Relaxed point defects in TeBi2Se2 (R-3m)

Each is one defect in a periodic cell, named by the atoms that it adds and removes. Nearby atoms may have rearranged, and its site needn't be the most stable one. Unless it was free, the lattice is the bulk crystal's, which may come from another functional.

One Bi vacancy (Bi23Se24Te12, net moment 1 μB), relaxed in r2SCAN+rVV10:
59
Lattice="6.3531 -11.0039 0 2.1177 8.5586 9.9581 2.1177 -20.7852 9.9581" pbc="T T T"
Bi 6.371 -8.568 2.058
Bi 4.204 -4.914 2.071
Bi 2.104 -1.239 2.141
Se 6.337 -13.435 3.59
Se 4.29 -9.757 3.579
Se 2.107 -6.117 3.605
Se 2.143 -3.68 6.248
Se 6.315 -18.225 6.304
Se 4.168 -14.638 6.274
Se 6.372 -10.981 6.284
Se 4.262 -7.333 6.334
Se 6.4 -3.647 6.293
Se 4.142 -0.068 6.341
Se 2.13 3.649 6.332
Se 2.299 -11.075 6.409
Bi 6.34 -15.917 7.708
Bi 2.119 -1.219 7.747
Bi 4.223 -19.518 7.778
Bi 2.087 -15.89 7.808
Bi 4.278 -12.271 7.825
Bi 6.377 -8.562 7.824
Bi 4.215 -4.896 7.818
Bi 6.35 -23.306 7.868
Bi 2.248 -8.566 7.95
Bi 4.135 2.395 7.956
Te 6.355 -20.778 9.95
Te 4.266 -17.098 9.909
Te 8.446 -17.04 9.872
Te 4.241 -9.765 9.931
Te 6.365 -6.095 9.922
Te 4.199 -2.448 9.947
Te 2.156 -13.468 9.953
Te 8.385 -9.871 9.979
Te 6.194 -11.857 11.804
Bi 8.422 -21.967 11.98
Bi 6.378 -18.332 12.04
Bi 6.344 -3.651 12.038
Bi 4.28 -14.703 12.106
Bi 4.301 -7.365 12.081
Bi 8.334 -7.415 12.126
Bi 4.211 -0.023 12.122
Bi 8.464 -14.578 12.222
Se 8.521 -26.908 13.519
Se 6.361 -23.228 13.528
Se 4.262 -19.56 13.534
Se 8.464 -19.576 13.547
Se 4.307 -12.274 13.534
Se 4.197 -4.853 13.537
Se 6.366 -15.92 13.631
Se 6.296 -8.459 13.577
Se 8.701 -12.3 13.782
Se 8.408 -17.157 16.332
Se 6.401 -13.443 16.287
Se 4.198 -9.799 16.276
Bi 4.25 -14.67 17.739
Bi 8.469 -22.057 17.824
Te 8.477 -19.574 19.901
Te 6.367 -15.903 19.872
Te 4.245 -12.233 19.868
